Relaxed point defects in SrNb8O14 (Pbam)

Each is one defect in a periodic cell, named by the atoms that it adds and removes. Nearby atoms may have rearranged, and its site needn't be the most stable one. Unless it was free, the lattice is the bulk crystal's, which may come from another functional.

One interstitial Sc atom (Nb32O56ScSr4, charge +3), loosely relaxed in r2SCAN:
93
Lattice="9.2551 0 5.9489 -9.2551 0 5.9489 0 -10.2815 5.9489" pbc="T T T"
O -2.37 -1.779 2.956
Nb 1.083 -1.668 2.952
Nb -1.189 -5.924 4.526
Nb 1.164 -4.333 4.537
O -2.432 -4.239 4.465
O 0.045 -2.5 4.466
O 2.218 -0.885 4.479
Nb 5.801 -0.812 4.549
Nb -3.489 -0.825 4.566
Nb 1.111 -6.832 5.828
O -2.485 -6.705 5.904
O 2.48 -3.608 5.929
Nb -1.112 -3.439 5.918
Nb -5.748 -1.711 5.924
Nb 3.513 -1.707 5.934
O -2.172 -1.569 5.932
O 7.084 -1.573 5.926
Sr -4.595 -5.068 6.032
Sr 0.03 -0.033 5.96
O -2.18 -9.436 7.299
Nb -1.212 -5.933 7.253
Nb 1.177 -4.34 7.28
Nb -3.452 -0.815 7.313
Nb 5.768 -0.827 7.292
O -0.063 -7.752 7.413
O -2.421 -4.262 7.385
O 6.828 -4.24 7.397
O -4.582 -2.634 7.387
O 0.043 -2.552 7.397
O 4.663 -2.618 7.4
O -9.214 -2.503 7.397
O -7.045 -0.878 7.378
O 2.193 -0.889 7.386
O 2.375 -6.115 7.498
O 0.052 -10.18 8.926
Nb -1.328 -8.794 8.903
O 2.599 -8.439 8.903
Sc 1.171 -7.132 8.902
O -2.158 -7.031 8.903
O 6.962 -7.001 8.904
Nb -5.687 -6.829 8.903
Nb 4.004 -6.793 8.906
O 0.044 -5.269 8.902
O -4.61 -5.147 8.904
O 4.656 -5.076 8.904
Nb -3.551 -3.455 8.906
Nb 5.783 -3.372 8.903
O -7.051 -3.266 8.903
O 2.168 -3.319 8.902
O -2.424 -1.842 8.906
Nb 1.079 -1.671 8.9
O -0.025 -0.016 8.92
O 4.649 0.001 8.903
O 2.374 -6.113 10.304
O 7.051 -9.408 10.435
O -4.651 -7.685 10.398
O -0.065 -7.748 10.392
O -6.815 -6.011 10.417
O -2.42 -4.261 10.423
O -4.582 -2.633 10.421
O 0.047 -2.55 10.413
O 4.664 -2.617 10.41
O 2.2 -0.892 10.417
Nb -5.798 -9.494 10.488
Nb 3.48 -9.529 10.529
O -2.183 -9.433 10.509
O 4.631 -7.656 10.483
Nb 1.176 -4.338 10.525
Nb -1.211 -5.933 10.553
Sr -4.604 -5.084 11.773
Sr 0.027 -0.028 11.803
O -7.075 -8.711 11.87
O 2.182 -8.714 11.882
Nb -3.51 -8.608 11.862
Nb 5.747 -8.609 11.896
O -2.485 -6.704 11.903
O 2.479 -3.612 11.878
Nb -1.106 -3.441 11.89
Nb 1.114 -6.836 11.977
Nb -5.773 -9.53 13.223
Nb 3.455 -9.495 13.268
O -2.204 -9.409 13.321
O -4.627 -7.654 13.275
O 2.441 -6.013 13.341
Nb -1.188 -5.925 13.283
Nb 1.164 -4.334 13.271
O -0.059 -7.746 13.371
O 4.605 -7.688 13.361
Nb -1.121 -8.625 14.849
O -4.614 -10.271 14.852
O 2.428 -8.434 14.852
O -0.001 -5.124 14.853
O -0.061 -7.745 16.334

One interstitial Sc atom (Nb32O56ScSr4, charge +1), loosely relaxed in r2SCAN:
93
Lattice="9.2551 0 5.9489 -9.2551 0 5.9489 0 -10.2815 5.9489" pbc="T T T"
O 0.015 -2.545 1.498
O -0.019 -5.156 3.004
O -2.475 -1.849 3.006
Nb 1.125 -1.8 3.005
O 0.034 -0.076 2.999
O 4.615 -0.046 3.006
O -2.453 -4.277 4.529
O -4.601 -2.617 4.509
O 0.015 -2.544 4.51
O 2.188 -0.924 4.5
Nb -1.191 -5.952 4.596
Nb 1.123 -4.354 4.615
Nb -3.475 -0.827 4.631
Nb 5.777 -0.832 4.59
Nb 1.107 -6.841 5.958
O -2.468 -6.742 5.983
Sr 4.613 -5.158 5.991
O 2.439 -3.592 5.977
Nb -1.141 -3.455 5.975
Nb -5.745 -1.722 5.99
Nb 3.509 -1.724 5.966
O -2.162 -1.552 5.981
O 7.092 -1.552 5.98
Sr -0.002 -0.069 6.084
Nb -1.164 -5.923 7.331
Nb 5.779 -0.827 7.329
O -0.006 -7.772 7.407
O 2.415 -6.029 7.417
Nb 1.158 -4.361 7.355
O -2.438 -4.285 7.418
O 6.801 -4.278 7.428
O -4.606 -2.662 7.448
O 4.652 -2.62 7.447
O 0.027 -2.534 7.432
O 2.183 -0.907 7.434
Nb -3.478 -0.833 7.371
O -2.244 -9.353 7.53
O 4.568 -7.717 7.488
O -7.068 -0.925 7.457
O -4.606 -10.179 8.955
Nb -0.718 -8.676 8.955
O 2.35 -8.449 8.953
Sc -3.502 -8.318 8.955
O -2.088 -6.986 8.955
O 7.039 -7.006 8.955
Nb 3.513 -6.842 8.952
Nb -5.882 -6.742 8.951
O -4.568 -5.257 8.97
O -0.006 -5.166 8.953
O 4.595 -5.151 8.963
Nb -3.572 -3.502 8.951
Nb 5.682 -3.496 8.951
O -7.02 -3.391 8.952
O 2.184 -3.322 8.951
O -2.433 -1.905 8.956
Nb 1.054 -1.709 8.954
O 0.001 -0.019 8.951
O -2.24 -9.352 10.378
O 7.042 -9.446 10.447
O 4.567 -7.715 10.421
Nb 3.427 -9.531 10.523
O -0.001 -7.77 10.498
O 9.202 -7.766 10.46
O -4.735 -7.669 10.51
O -6.864 -6.003 10.511
O 2.413 -6.029 10.489
O -2.435 -4.281 10.488
O -4.606 -2.66 10.457
O 0.027 -2.531 10.476
O 2.184 -0.907 10.471
Nb -5.861 -9.527 10.613
Nb -1.163 -5.921 10.577
Nb 1.16 -4.36 10.55
Sr -0.001 -0.07 11.831
O 2.124 -8.749 11.896
Nb 5.71 -8.623 11.861
Nb 1.107 -6.84 11.949
O -2.469 -6.742 11.922
Sr 4.612 -5.159 11.889
O 2.44 -3.59 11.927
Nb -1.14 -3.455 11.931
O -7.132 -8.749 11.962
Nb -3.544 -8.623 11.997
Nb 3.395 -9.529 13.245
Nb -5.827 -9.534 13.334
O 4.521 -7.669 13.348
Nb -1.192 -5.954 13.311
O 2.396 -5.998 13.342
Nb 1.123 -4.354 13.289
O -2.216 -9.445 13.411
O -0.054 -7.767 13.394
Nb -1.096 -8.621 14.904
O 2.447 -8.463 14.903
